Relaxed structures: amorphous SiO2/HfO2 with an oxide layer of 50% Ba and 50% Gd

Each slab has the added oxide between SiO2 below and HfO2 above. Learned potentials melted, quenched and relaxed it. DFT then relaxed only its middle, for up to 12 steps.

A slab (Ba4Gd4Hf24O106Si24), relaxed in r2SCAN:
162
Lattice="10.5 0 0 0 10.5 0 0 0 30" pbc="T T F"
O 2.996 5.014 5.289
O 5.246 6.572 5.63
O 5.366 3.873 5.69
Si 4.455 5.193 5.992
O 7.318 8.254 6.225
O 0.257 4.085 6.254
O 7.016 1.911 6.429
Si 1.819 4.564 6.357
O 10.146 8.079 6.579
Si 5.887 7.631 6.715
O 3.101 0.407 6.81
O 2.465 3.141 6.878
Si 5.922 2.995 6.95
O 1.563 6.036 7.02
O 4.772 8.794 6.968
Si 8.675 8.676 7.062
O 8.685 10.321 7.111
O 2.119 8.527 7.397
Si 8.118 1.306 7.463
Si 0.922 7.451 7.459
Si 3.418 9.474 7.543
Si 3.167 1.871 7.558
O 9.255 2.443 7.574
O 4.739 2.2 7.706
Si 10.026 3.853 7.707
O 4.248 5.209 7.65
O 6.521 4.073 8.041
O 9.201 5.213 8.108
O 6.17 6.789 8.088
O 8.483 7.932 8.488
Si 5.619 5.339 8.56
O 7.323 1.287 8.878
O 0.644 3.569 8.861
O 2.486 1.594 9.014
Si 9.276 6.598 9.006
O 0.328 7.123 8.953
O 3.622 9.763 9.146
O 6.311 9.353 9.747
Si 3.572 0.717 9.941
Si 6.61 0.359 10.069
O 5.286 5.265 10.089
O 5.093 1.126 10.292
O 8.634 6.29 10.418
Si 0.468 3.355 10.492
O 0.607 1.798 11.004
O 9.501 3.819 11.082
Ba 4.472 8.292 11.112
O 2.842 0.434 11.356
O 1.541 4.219 11.393
O 7.472 0.385 11.52
Si 5.325 5.25 11.703
Si 8.11 6.746 11.864
Si 1.586 1.14 12.121
O 6.593 6.237 12.077
O 8.19 8.315 12.072
O 4.063 6.026 12.23
O 5.56 3.757 12.25
Si 9.225 4.24 12.64
Si 7.454 9.672 12.666
O 9.053 5.847 12.861
Si 1.654 3.901 13.02
O 5.889 9.371 13.009
O 0.924 0.02 13.074
O 2.192 2.341 13.057
O 7.948 3.477 13.284
O 0.028 3.749 13.512
O 3.165 9.037 13.524
Si 6.297 3.386 13.662
O 8.278 9.905 14.049
O 6.008 1.886 14.126
O 2.356 4.851 14.051
Si 1.79 9.599 14.197
Gd 4.655 0.132 14.367
Ba 4.181 6.75 14.56
O 6 4.539 14.755
O 0.857 8.457 14.799
Ba 8.918 1.627 14.954
O 2.373 0.243 15.248
Gd 9.328 8.508 15.682
O 7.275 7.169 15.899
O 5.08 9.389 16.073
Ba 1.307 5.077 16.362
O 7.369 2.556 16.706
Gd 6.806 5.101 16.72
O 10.17 10.346 16.848
O 10.374 2.979 16.939
Gd 1.455 1.343 16.969
O 9.891 6.743 16.968
Hf 6.292 8.351 17.119
O 2.854 3.091 17.169
O 5.136 6.542 17.483
O 7.932 9.421 17.465
Si 6.57 2.386 18.052
O 5.606 3.699 18.145
O 8.396 4.804 18.382
O 5.569 1.176 18.639
Hf 9.377 10.061 18.73
O 2.784 1.138 18.819
Hf 9.624 3.276 18.763
Hf 9.497 6.473 18.846
O 0.051 1.305 18.945
Hf 3.78 3.09 18.888
O 0.433 4.886 18.935
O 2.851 8.448 18.868
O 10.483 8.424 18.943
O 5.416 8.671 18.985
O 3.211 5.012 19.115
Hf 4.077 6.815 19.23
O 7.745 2.291 19.262
Hf 3.903 10.089 19.346
O 7.788 7.359 19.393
O 7.688 10.144 20.128
O 2.33 3.061 20.429
Hf 1.269 8.392 20.485
Hf 1.266 1.339 20.559
Hf 6.541 1.333 20.645
Hf 1.558 4.935 20.602
O 2.416 6.741 20.637
Hf 6.702 8.406 20.57
O 5.124 2.75 20.74
O 2.403 10.105 20.723
O 10.327 3.087 20.802
O 10.416 6.613 20.819
O 5.245 6.845 20.806
O 10.385 10.13 20.853
O 5.207 10.219 20.902
O 3.334 1.384 22.447
O 8.585 1.384 22.437
O 3.335 4.862 22.446
O 8.586 4.861 22.438
O 3.348 8.372 22.442
O 8.599 8.372 22.433
O 0.615 1.374 22.643
O 5.863 1.374 22.642
O 0.615 4.867 22.644
O 5.864 4.867 22.642
O 0.626 8.371 22.634
O 5.874 8.372 22.63
Hf 4.747 3.121 22.933
Hf 9.999 3.12 22.927
Hf 4.759 6.62 22.924
Hf 10.011 6.619 22.92
Hf 4.758 10.122 22.926
Hf 10.011 10.121 22.918
Hf 2.089 1.372 24.034
Hf 7.342 1.373 24.025
Hf 2.09 4.867 24.033
Hf 7.342 4.867 24.026
Hf 2.097 8.369 24.027
Hf 7.348 8.37 24.018
O 3.385 3.123 24.415
O 8.636 3.122 24.406
O 3.393 6.62 24.397
O 6.203 6.625 24.447
O 8.643 6.619 24.388
O 0.951 10.117 24.449
O 3.393 10.123 24.398
O 6.205 10.118 24.448
O 8.644 10.124 24.387
O 0.941 3.12 24.456
O 6.194 3.122 24.455
O 0.952 6.623 24.451

A slab (Ba4Gd4Hf24O106Si24), relaxed in r2SCAN:
162
Lattice="10.5 0 0 0 10.5 0 0 0 30" pbc="T T F"
O 10.183 8.895 5.396
O 0.717 1.18 5.619
O 10.373 3.712 5.745
O 9.416 6.224 5.667
O 7.665 4.291 6.016
O 4.187 0.811 6.114
Si 0.645 10.102 6.091
O 5.076 3.48 6.159
Si 9.2 7.764 6.162
O 7.568 8.087 6.215
O 2.205 9.547 6.247
O 2.51 2.918 6.296
Si 9.216 4.729 6.321
Si 0.905 2.618 6.422
O 4.89 8.663 6.569
Si 3.995 2.358 6.688
O 5.842 6.102 6.726
Si 6.223 4.49 6.764
Si 3.746 9.859 6.787
Si 6.169 7.696 7.024
O 10.27 10.38 7.424
O 9.73 7.758 7.697
O 0.59 2.769 8.042
O 9.373 4.705 7.951
O 4.166 2.169 8.308
O 6.368 3.982 8.292
Si 9.988 9.17 8.438
O 3.679 10.112 8.407
O 6.127 0.39 8.589
O 6.428 7.874 8.648
Si 10.389 3.931 8.963
Si 4.596 0.791 9.07
O 0.977 9.071 9.058
O 8.571 9.499 9.115
Si 7.271 10.308 9.648
Si 6.14 4.48 9.814
O 0.842 4.872 9.85
O 5.387 5.897 9.801
O 9.481 3.134 10.034
Si 5.811 7.447 10.135
Ba 1.53 0.356 10.481
O 7.533 4.621 10.575
O 6.355 9.426 10.647
O 4.418 0.574 10.656
O 7.852 0.923 10.701
O 4.403 8.155 10.654
O 3.081 4.294 10.829
O 5.399 3.46 10.866
Si 1.535 4.264 11.213
Si 8.751 3.882 11.265
Si 4.757 9.578 11.43
O 1.107 2.755 11.525
O 6.79 7.204 11.506
Si 4.264 4.042 11.873
O 9.39 5.136 12.044
Si 8.244 1.036 12.265
O 3.315 9.821 12.313
O 8.619 2.677 12.395
O 4.541 5.529 12.504
O 1.344 5.146 12.608
O 9.551 0.126 12.717
Si 6.654 7.927 12.929
O 5.566 9.184 12.896
O 3.937 3.102 13.153
Si 10.372 5.413 13.316
O 7.156 0.972 13.446
O 7.904 8.524 13.736
Si 4.379 6.383 13.832
O 10.256 6.961 13.809
O 3.305 7.598 13.843
Si 2.924 9.201 13.759
O 1.325 9.416 13.831
Ba 1.131 2.174 13.919
Hf 9.895 8.917 13.96
O 5.926 6.972 14.084
O 10.006 4.285 14.418
O 6.467 3.988 14.632
Gd 8.233 2.788 14.769
Hf 4.519 3.32 15.109
O 3.63 9.914 15.053
Gd 6.086 10.189 15.072
O 4.137 5.518 15.165
O 4.984 1.477 15.842
O 2.712 2.65 15.78
O 9.83 9.383 15.87
O 7.552 1.007 16.06
O 10.048 1.561 16.24
Gd 6.456 5.544 16.17
Si 10.495 0.086 16.772
Hf 3.257 1.015 16.789
O 5.702 8.607 16.836
O 1.591 10.368 16.807
O 5.154 4.062 16.876
Ba 2.941 7.777 16.915
O 8.204 3.616 16.97
Hf 8.308 1.601 17.699
O 9.867 0.135 18.326
O 3.007 2.28 18.438
O 3.894 10.334 18.421
O 10.411 5.201 18.549
O 6.878 5.524 18.468
O 6.868 0.339 18.569
O 3.043 5.059 18.711
Hf 5.694 9.161 18.713
Hf 8.628 4.386 18.842
Gd 4.959 3.836 18.948
O 9.877 2.708 19.107
Hf 1.398 3.949 19.187
O 7.276 2.788 19.288
O 2.002 7.656 19.293
O 4.797 7.461 19.453
O 7.306 8.219 19.624
Ba 10.123 7.685 20.015
Hf 3.254 1.014 20.11
Hf 3.145 6.44 20.21
Hf 6.597 6.515 20.236
Hf 10.408 1.087 20.263
Hf 6.61 1.213 20.366
O 4.837 2.23 20.395
O 1.542 2.355 20.43
O 8.32 5.37 20.641
O 4.986 5.262 20.741
O 5.095 10.274 20.7
O 1.457 10.357 20.67
O 8.539 0.373 20.777
O 1.561 5.148 20.765
O 3.23 1.208 22.378
O 6.73 1.206 22.378
O 10.236 1.21 22.38
O 3.229 6.458 22.377
O 6.733 6.455 22.374
O 10.241 6.46 22.377
O 3.227 3.93 22.575
O 6.729 3.928 22.571
O 10.23 3.931 22.571
O 3.231 9.181 22.578
O 6.73 9.178 22.572
O 10.232 9.181 22.577
Hf 1.479 5.048 22.861
Hf 4.978 5.043 22.857
Hf 8.479 5.043 22.859
Hf 1.481 10.296 22.864
Hf 4.98 10.294 22.863
Hf 8.48 10.293 22.863
Hf 3.226 2.458 23.963
Hf 6.727 2.456 23.963
Hf 10.23 2.46 23.964
Hf 3.231 7.707 23.963
Hf 6.73 7.704 23.961
Hf 10.233 7.709 23.965
O 1.48 1.166 24.336
O 4.978 1.161 24.336
O 8.476 1.161 24.335
O 1.48 6.414 24.337
O 4.981 6.409 24.33
O 8.481 6.411 24.33
O 1.476 3.608 24.39
O 4.979 3.602 24.384
O 8.478 3.604 24.386
O 1.482 8.856 24.393
O 4.982 8.851 24.388
O 8.479 8.853 24.389

A slab (Ba4Gd4Hf24O106Si24), relaxed in r2SCAN:
162
Lattice="10.5 0 0 0 10.5 0 0 0 30" pbc="T T F"
O 1.71 0.561 5.497
O 2.025 3.406 5.624
O 8.828 3.955 5.935
O 2.77 6.049 5.887
O 9.518 6.581 5.877
O 4.935 7.755 6
O 2.35 8.626 6.005
O 10.242 9.147 5.971
Si 1.447 2 6.218
O 10.325 1.927 6.34
Si 1.227 9.735 6.34
O 7.623 1.511 6.445
Si 3.375 7.465 6.455
Si 2.111 4.739 6.6
O 7.717 8.217 6.551
Si 8.882 2.516 6.712
Si 9.522 5.212 6.719
Si 9.323 7.994 6.659
Si 6.15 8.318 6.971
O 0.576 4.932 7.099
O 5.924 9.937 7.064
Si 6.875 0.625 7.611
O 2.175 1.933 7.675
O 3.033 4.495 7.896
O 1.116 10.161 7.93
O 8.635 5.38 8.087
O 3.365 7.484 8.08
O 9.944 7.774 8.165
O 8.842 2.826 8.31
O 5.944 7.46 8.351
O 8.086 10.448 8.457
O 5.98 1.523 8.604
Si 1.67 0.915 8.827
Si 8.258 4.146 9.062
Si 4.543 7.228 9.17
O 6.67 3.954 9.285
Si 3.365 4.53 9.454
O 2.874 0.158 9.592
Si 5.726 2.707 9.658
O 4.445 5.71 9.731
O 0.7 1.823 9.77
O 4.194 3.182 9.784
Si 9.953 7.789 9.781
Si 8.568 10.437 10.033
O 0.916 7.218 10.178
O 9.736 9.339 10.211
O 9.26 3.929 10.377
O 2.072 4.832 10.414
O 4.394 8.116 10.483
O 8.946 1.342 10.703
O 8.888 6.904 10.714
Si 10.094 2.509 10.832
O 7.265 10.038 10.925
O 6.228 2.165 11.088
Si 3.275 0.217 11.151
Si 1.482 6.12 11.234
O 4.856 10.477 11.37
Si 6.279 0.627 11.592
O 2.872 1.631 11.655
O 2.692 6.82 12.047
Si 3.719 8.118 11.974
O 2.702 9.414 11.994
O 0.145 2.716 12.318
O 0.213 5.925 12.273
Si 9.156 6.579 12.318
O 8.4 5.313 13.127
O 6.64 0.797 13.161
Ba 4.481 5.071 13.223
O 4.741 7.911 13.167
O 9.03 7.853 13.254
O 2.201 4.311 13.429
Gd 2.292 2.182 13.546
O 6.821 3.432 14.058
Gd 0.208 4.459 14.149
Si 6.094 1.952 14.197
O 4.528 2.268 14.153
Si 7.629 4.798 14.535
Ba 6.814 8.718 14.469
O 1.548 0.497 14.74
Ba 0.68 8.568 14.676
O 6.6 5.944 15.056
O 9.451 1.346 15.415
O 0.88 6.141 15.363
O 6.448 1.184 15.584
O 8.722 4.411 15.64
O 4.072 5.063 15.715
O 1.37 3.1 15.973
Hf 0.691 1.238 16.309
Hf 8.087 0.948 16.772
Hf 5.28 6.177 16.779
O 8.49 9.447 16.825
Ba 4.69 2.732 16.982
Gd 1.867 5.178 16.955
O 5.238 8.168 16.957
O 1.155 9.855 17.11
O 7.237 2.473 17.848
O 9.83 1.241 17.991
Gd 8.563 4.267 17.989
O 6.612 5.395 18.053
O 3.867 5.588 18.12
O 3.597 0.244 18.264
O 0.061 4.986 18.282
O 6.838 0.086 18.372
O 1.682 7.086 18.519
O 8.656 7.028 18.633
Hf 5.137 9.392 18.65
Hf 8.504 9.033 18.777
Hf 1.754 9.127 18.777
O 1.674 2.393 19.449
O 10.407 8.583 19.449
O 3.646 8.325 19.481
O 6.667 8.283 19.524
O 5.047 2.485 19.574
Hf 10.46 6.443 19.643
Hf 6.885 1.589 19.813
Hf 3.365 1.415 19.926
Hf 10.313 1.634 19.909
Hf 3.344 6.372 19.854
Hf 6.982 6.356 19.866
O 8.674 2.713 19.957
O 8.681 0.086 20.278
O 1.686 10.49 20.321
O 5.184 0.079 20.394
O 1.67 5.444 20.43
O 8.668 5.354 20.365
O 5.174 5.605 20.408
O 3.417 1.314 21.993
O 6.917 1.321 21.999
O 10.41 1.318 21.988
O 3.425 6.562 21.989
O 6.932 6.569 21.993
O 10.415 6.564 21.984
O 3.422 4.035 22.189
O 6.921 4.042 22.196
O 10.42 4.035 22.185
O 3.424 9.287 22.181
O 6.922 9.291 22.188
O 10.418 9.29 22.178
Hf 1.671 5.148 22.471
Hf 5.172 5.153 22.478
Hf 8.674 5.157 22.475
Hf 1.669 10.402 22.466
Hf 5.172 10.405 22.479
Hf 8.669 10.409 22.473
Hf 3.417 2.564 23.581
Hf 6.919 2.571 23.585
Hf 10.417 2.565 23.577
Hf 3.423 7.816 23.571
Hf 6.927 7.819 23.577
Hf 10.422 7.818 23.567
O 1.662 1.268 23.942
O 1.671 6.521 23.937
O 5.177 6.522 23.948
O 8.681 6.525 23.95
O 5.165 1.271 23.955
O 8.67 1.276 23.951
O 1.669 3.712 24.005
O 5.166 3.714 24.009
O 8.671 3.719 24.006
O 1.672 8.962 23.992
O 5.172 8.962 24.001
O 8.674 8.969 23.999

A slab (Ba4Gd4Hf24O106Si24), relaxed in r2SCAN:
162
Lattice="10.5 0 0 0 10.5 0 0 0 30" pbc="T T F"
O 8.546 9.016 5.38
O 9.991 1.163 5.577
O 8.214 6.169 5.609
O 1.482 3.083 6.005
O 9.409 3.753 6.022
Si 7.879 7.685 6.143
Si 9.007 10.452 6.131
O 6.736 4.058 6.205
O 7.59 0.715 6.348
O 2.165 5.665 6.289
O 6.249 7.796 6.298
Si 10.462 2.546 6.366
Si 8.198 4.75 6.452
O 4.088 3.887 6.626
O 3.49 7.952 6.592
Si 2.477 4.132 6.773
O 5.176 10.099 6.814
Si 4.969 8.501 7.037
Si 2.273 7.023 7.187
O 0.841 7.789 7.236
Si 5.566 3.624 7.254
Si 6.334 0.602 7.367
O 9.816 9.944 7.456
O 5.664 2.043 7.567
O 8.616 7.689 7.581
O 10.492 2.224 7.949
Si 10.016 8.405 7.957
O 8.33 4.993 8.069
O 2.137 4.033 8.358
O 4.992 8.235 8.625
O 6.987 0.029 8.732
O 5.89 4.426 8.653
O 2.608 6.528 8.712
Si 7.31 4.896 9.333
Si 0.127 1.493 9.385
O 1.25 0.3 9.5
Si 3.675 7.588 9.46
O 10.399 8.009 9.522
O 9.218 0.902 9.91
Si 2.186 3.46 9.884
O 7.301 6.369 10.008
O 2.817 8.85 9.96
O 8.081 8.936 10.03
Si 7.839 0.041 10.101
O 3.504 2.646 10.128
O 0.781 2.658 10.275
O 7.704 3.856 10.523
O 4.302 6.849 10.739
Si 1.959 9.991 10.699
O 1.981 4.719 10.905
Si 7.682 7.656 10.883
Si 0.014 7.916 11.139
O 7.089 0.424 11.434
Ba 5.374 2.306 11.566
O 0.764 9.293 11.625
O 2.961 0.255 11.741
O 9.882 4.625 11.815
O 9.041 7.602 11.809
O 0.924 6.787 11.877
O 6.426 8.005 11.867
Si 8.37 4.105 12.042
Si 0.911 5.14 12.012
Si 4.905 7.43 12.106
O 7.481 5.342 12.658
O 4.035 8.598 12.785
O 8.076 2.847 12.973
O 5.019 6.186 13.101
Si 3.659 10.175 13.127
O 1.44 4.678 13.466
O 4.939 0.523 13.621
Si 6.404 5.71 13.823
Ba 7.525 9.62 13.828
O 2.58 10.113 14.316
O 5.939 4.438 14.693
O 6.991 6.907 14.731
Gd 1.383 8.234 14.67
Si 1.361 5.299 14.981
O 0.106 6.329 15.016
O 9.811 8.873 15.019
Gd 7.486 2.926 15.143
O 2.615 6.293 15.254
O 9.153 1.584 15.861
O 1.23 4.095 16.047
O 8.814 4.404 16.012
Gd 8.743 6.888 16.064
Ba 3.862 0.801 16.252
O 7.711 8.926 16.647
Ba 4.611 5.509 16.725
O 1.54 8.921 16.75
O 6.147 2.212 16.83
Hf 10.122 3.097 16.819
Gd 9.901 10.186 16.788
O 0.956 1.441 17.215
O 5.523 7.425 18.19
O 8.579 2.932 18.355
O 8.361 7.017 18.378
O 5.744 10.394 18.407
O 8.338 0.09 18.532
Hf 6.954 1.621 18.516
Hf 7.033 8.671 18.492
O 2.995 0.063 18.629
O 3.023 3.462 18.629
O 0.493 3.649 18.633
O 3.016 6.772 18.572
Hf 1.899 8.618 18.645
Hf 1.751 1.794 19.006
O 0.554 7.075 19.001
O 0.37 9.811 19.099
Hf 1.641 5.29 19.182
O 5.317 5.154 19.728
O 5.501 1.937 19.88
Hf 4.561 7.038 19.97
Hf 9.453 3.464 20.131
Hf 9.327 6.749 20.099
Hf 4.466 10.426 20.065
Hf 9.431 0.079 20.212
Hf 4.331 3.542 20.19
O 0.209 1.724 20.267
O 5.643 8.742 20.35
O 0.179 5.159 20.51
O 3.067 8.698 20.453
O 8.486 8.678 20.505
O 3.052 1.682 20.638
O 8.169 1.721 20.616
O 8.214 5.113 20.589
O 2.923 5.156 20.668
O 4.173 3.436 22.238
O 9.423 3.437 22.245
O 4.175 6.935 22.237
O 9.426 6.933 22.244
O 4.174 10.432 22.237
O 9.426 10.434 22.245
O 1.645 3.439 22.434
O 6.898 3.44 22.437
O 1.648 6.938 22.436
O 6.899 6.94 22.438
O 1.647 10.439 22.436
O 6.899 10.441 22.436
Hf 2.761 1.69 22.721
Hf 8.013 1.69 22.728
Hf 2.762 5.189 22.722
Hf 8.013 5.19 22.73
Hf 2.763 8.689 22.722
Hf 8.014 8.69 22.729
Hf 0.178 3.438 23.828
Hf 5.426 3.439 23.823
Hf 0.178 6.938 23.828
Hf 5.426 6.939 23.823
Hf 0.178 10.438 23.829
Hf 5.426 10.438 23.822
O 1.324 1.69 24.25
O 4.131 1.687 24.192
O 6.572 1.689 24.25
O 9.383 1.69 24.201
O 1.326 5.188 24.248
O 4.133 5.19 24.193
O 9.383 5.19 24.204
O 1.325 8.69 24.248
O 4.133 8.687 24.195
O 6.573 8.691 24.25
O 9.384 8.686 24.203
O 6.573 5.189 24.251

A slab (Ba4Gd4Hf24O106Si24), relaxed in r2SCAN:
162
Lattice="10.5 0 0 0 10.5 0 0 0 30" pbc="T T F"
O 1.194 2.421 5.428
O 9.444 0.815 5.788
O 1.853 4.984 5.811
O 3.773 2.955 5.854
O 1.628 7.661 5.906
Si 2.246 3.444 6.146
O 3.962 6.274 6.132
O 5.391 8.342 6.062
O 7.312 9.922 6.087
O 5.031 0.62 6.202
Si 0.433 1.247 6.25
O 1.341 10.381 6.207
O 9.752 8.802 6.377
Si 2.404 6.354 6.501
O 6.418 5.698 6.633
Si 0.856 8.887 6.644
Si 8.786 10.09 6.64
Si 5.823 9.786 6.676
Si 4.861 2.137 6.761
O 6.269 3.005 6.772
Si 5.295 6.881 6.776
Si 6.443 4.4 7.625
O 2.088 3.343 7.745
O 0.125 1.775 7.754
O 2.34 6.485 8.13
O 1.108 8.76 8.242
O 4.353 1.982 8.312
O 5.719 9.681 8.305
O 8.699 10.322 8.255
O 5.27 7.155 8.378
O 5.158 4.375 8.621
Si 0.986 2.712 8.733
O 7.704 4.504 8.656
Si 1.553 7.498 9.144
Si 5.941 8.342 9.233
O 0.121 3.906 9.381
O 7.536 8.203 9.415
Si 4.83 3.013 9.475
O 8.623 2.278 9.748
Si 8.947 3.888 9.658
Si 8.386 9.605 9.653
O 1.647 2.022 10.082
O 0.374 6.939 10.116
O 2.713 8.127 10.068
O 6.092 2.45 10.341
O 9.708 9.213 10.448
O 7.404 0.089 10.489
O 3.731 3.435 10.55
Si 7.479 1.687 10.729
O 5.253 8.327 10.678
O 8.651 4.536 11.06
Si 9.986 7.795 11.239
Si 2.62 2.521 11.313
Si 3.725 8.165 11.295
Ba 6.59 5.914 11.516
O 8.707 7.162 11.898
O 3.42 1.36 12.107
O 3.724 6.767 12.084
O 7.897 1.904 12.291
O 3.47 9.367 12.277
O 1.94 3.449 12.457
O 0.498 8.252 12.474
Si 2.974 0.15 13.123
O 1.323 0.232 13.056
O 9.202 10.186 13.146
Ba 9.781 3.887 13.22
Si 0.207 9.613 13.385
Si 8.167 0.904 13.609
Si 4.107 6.53 13.705
O 3.876 4.902 13.757
O 5.68 6.828 13.802
Si 2.628 3.861 13.99
O 6.813 0.301 14.146
O 1.351 4.64 14.588
O 3.079 7.358 14.627
O 3.478 10.441 14.631
O 8.985 1.818 14.678
O 3.158 2.619 14.776
Gd 0.848 6.752 14.756
Ba 7.487 8.29 14.829
O 9.307 5.948 14.867
O 0.354 9.031 14.875
Ba 5.242 1.746 15.664
Gd 2.237 9.276 16.148
O 1.275 7.237 16.841
Gd 9.106 1.437 16.907
Gd 8.792 5.399 16.887
O 0.901 0.295 17.042
O 7.691 3.49 17.019
O 7.409 7.091 17.102
O 7.512 10.473 17.102
O 2.791 9.075 18.4
O 5.405 1.823 18.612
O 10.498 5.306 18.629
O 0.026 2.096 18.737
O 5.376 5.313 18.716
O 2.609 1.959 18.772
O 2.562 5.294 18.762
Hf 1.471 7.113 18.811
O 5.66 8.855 18.787
Hf 1.462 0.185 18.948
Hf 6.684 0.178 18.898
O 7.917 1.841 18.905
Hf 6.609 6.969 18.895
O 0.261 8.849 18.864
Hf 6.819 3.568 19.022
O 7.844 5.305 18.964
Hf 1.527 3.632 19.202
O 8.236 7.351 20.114
Hf 4.064 5.4 20.24
O 3 7.238 20.226
Hf 4.141 8.916 20.193
O 8.257 10.345 20.155
Hf 4.105 1.866 20.252
Hf 9.326 1.851 20.335
Hf 9.345 5.387 20.316
O 3.006 0.099 20.426
Hf 9.524 8.831 20.365
O 2.981 3.625 20.601
O 8.257 3.591 20.561
O 0.253 0.217 20.713
O 5.505 0.176 20.712
O 5.507 3.556 20.681
O 0.261 7.007 20.71
O 5.459 7.071 20.729
O 0.258 3.679 20.769
O 4.358 1.87 22.387
O 9.608 1.871 22.385
O 4.357 5.373 22.386
O 9.607 5.373 22.384
O 4.356 8.871 22.384
O 9.607 8.874 22.384
O 1.636 1.864 22.581
O 6.885 1.866 22.582
O 1.635 5.363 22.581
O 6.886 5.364 22.583
O 1.635 8.864 22.581
O 6.885 8.864 22.581
Hf 0.522 0.115 22.87
Hf 5.772 0.114 22.869
Hf 0.523 3.614 22.869
Hf 5.773 3.616 22.871
Hf 0.523 7.115 22.867
Hf 5.773 7.114 22.869
Hf 3.108 1.863 23.971
Hf 8.359 1.865 23.971
Hf 3.108 5.364 23.97
Hf 8.359 5.364 23.969
Hf 3.108 8.863 23.969
Hf 8.358 8.864 23.97
O 4.404 0.116 24.341
O 9.654 0.119 24.343
O 4.403 3.619 24.342
O 9.654 3.62 24.34
O 4.403 7.119 24.343
O 9.654 7.119 24.34
O 1.963 0.113 24.395
O 7.213 0.114 24.394
O 1.962 3.613 24.396
O 7.213 3.614 24.398
O 1.963 7.113 24.393
O 7.214 7.114 24.395

A slab (Ba4Gd4Hf24O106Si24), relaxed in r2SCAN:
162
Lattice="10.5 0 0 0 10.5 0 0 0 29" pbc="T T F"
O 4.05 3.231 5.028
O 6.595 4.036 5.101
O 1.349 4.02 5.281
O 7.47 6.649 5.292
O 6.12 1.372 5.438
O 5.039 7.69 5.447
O 3.249 5.728 5.511
Si 5.555 2.891 5.613
O 6.96 9.418 5.648
O 9.084 4.483 5.7
Si 2.902 4.169 5.761
Si 7.578 5.099 5.865
Si 6.583 7.89 5.928
O 8.576 0.774 6.12
Si 0.034 3.964 6.265
Si 3.808 7.034 6.275
Si 7.029 0.372 6.374
O 2.605 8.134 6.385
O 0.534 10.145 6.617
O 0.008 2.388 6.653
Si 9.966 0.881 6.93
O 5.448 2.96 7.22
Si 1.488 8.949 7.271
O 2.979 3.756 7.352
O 6.995 5.216 7.401
O 0.316 5.029 7.457
O 4.504 6.445 7.649
O 6.71 7.757 7.552
O 0.514 7.755 7.827
O 6.599 0.377 7.999
Si 6.077 6.374 8.119
Si 4.164 3.02 8.176
O 2.411 9.719 8.357
O 9.461 0.794 8.459
Si 0.559 6.25 8.468
O 3.743 1.508 8.585
Si 7.805 1.18 8.951
O 7.376 2.803 9.147
O 1.943 6.083 9.316
Si 3.232 0.177 9.414
O 4.794 3.724 9.486
O 9.798 6.138 9.486
O 6.346 5.745 9.614
Si 6.358 4.014 9.81
O 4.475 10.079 10.198
O 7.67 0.493 10.423
O 2.139 0.778 10.543
Si 2.299 6.011 10.911
Si 9.674 5.933 11.087
O 10.053 0.96 11.39
O 6.528 3.863 11.397
O 9.077 4.446 11.39
O 3.231 7.277 11.4
Ba 6.23 8.331 11.384
O 2.839 4.704 11.611
Si 1.029 0.333 11.669
O 0.746 6.154 11.665
Si 8.521 0.793 11.808
O 8.838 7.064 11.827
O 0.907 9.274 11.808
Si 7.905 3.768 12.309
Ba 4.322 1.315 12.377
O 8.048 2.158 12.496
O 8.008 10.066 12.762
O 4.212 9.255 12.941
Si 3.523 7.803 12.983
O 1.542 1.091 13.074
Gd 10.447 7.965 13.253
O 0.404 3.632 13.583
O 7.62 4.42 13.711
Gd 2.035 5.166 13.703
O 4.452 6.697 13.759
O 2.112 7.706 13.777
Si 1.304 2.422 14.073
O 2.839 2.99 14.197
O 8.082 7.931 14.32
Si 8.328 9.53 14.357
O 9.9 9.764 14.527
O 0.106 6.194 14.848
O 4.898 0.993 15.147
Gd 8.336 5.846 15.094
Ba 2.299 10.044 15.34
O 7.25 10.225 15.323
O 0.754 1.925 15.55
Ba 4.787 3.391 15.882
O 2.704 5.545 15.856
O 4.912 8.968 15.929
Si 5.723 10.347 15.898
Gd 4.598 6.861 16.078
O 6.455 5.515 16.32
O 1.396 8.039 16.648
Hf 0.95 6.039 16.684
O 9.373 4.84 16.881
O 8.349 2.281 16.953
Hf 10.174 2.904 16.957
O 6.061 0.161 17.523
O 1.195 4.131 17.609
O 8.535 7.342 17.934
O 6.075 7.255 18.115
O 2.925 10.179 18.071
O 3.701 3.263 18.222
O 3.482 7.096 18.166
O 8.585 10.449 18.235
Hf 7.23 5.523 18.262
Hf 7.247 1.661 18.449
O 6.53 3.578 18.384
Hf 7.245 8.903 18.446
Hf 1.948 8.43 18.499
O 0.316 1.935 18.744
O 0.783 6.601 18.742
Hf 2.002 3.377 19.231
O 0.301 9.082 19.512
Hf 4.159 0.114 19.591
Hf 9.631 7.157 19.647
Hf 9.866 0.362 19.668
O 5.532 1.627 19.688
Hf 4.705 7.257 19.673
O 5.62 9.121 19.671
Hf 4.917 3.603 19.755
O 5.698 5.464 19.757
O 8.457 5.53 19.929
O 8.331 1.651 20.125
O 3.013 4.854 20.143
O 8.262 8.701 20.149
O 2.899 1.737 20.167
O 3.163 8.731 20.197
O 4.308 0.011 21.768
O 9.556 0.012 21.762
O 4.305 3.507 21.769
O 9.554 3.509 21.764
O 4.303 7.005 21.763
O 9.552 7.007 21.757
O 1.778 0.01 21.962
O 7.025 0.007 21.959
O 1.775 3.508 21.963
O 7.024 3.506 21.962
O 1.771 7.008 21.952
O 7.022 7.007 21.951
Hf 8.14 1.757 22.246
Hf 2.888 5.26 22.247
Hf 8.139 5.258 22.241
Hf 2.889 8.757 22.244
Hf 8.139 8.757 22.239
Hf 2.892 1.76 22.253
Hf 0.302 0.007 23.35
Hf 0.3 7.008 23.344
Hf 5.552 7.005 23.347
Hf 5.553 0.005 23.353
Hf 0.3 3.508 23.352
Hf 5.552 3.506 23.354
O 4.254 1.76 23.733
O 9.503 1.76 23.724
O 4.253 5.261 23.724
O 9.501 5.263 23.72
O 4.255 8.756 23.719
O 9.504 8.759 23.714
O 1.445 1.758 23.776
O 6.697 1.754 23.773
O 1.444 5.261 23.77
O 6.697 5.258 23.768
O 1.446 8.755 23.769
O 6.698 8.753 23.769
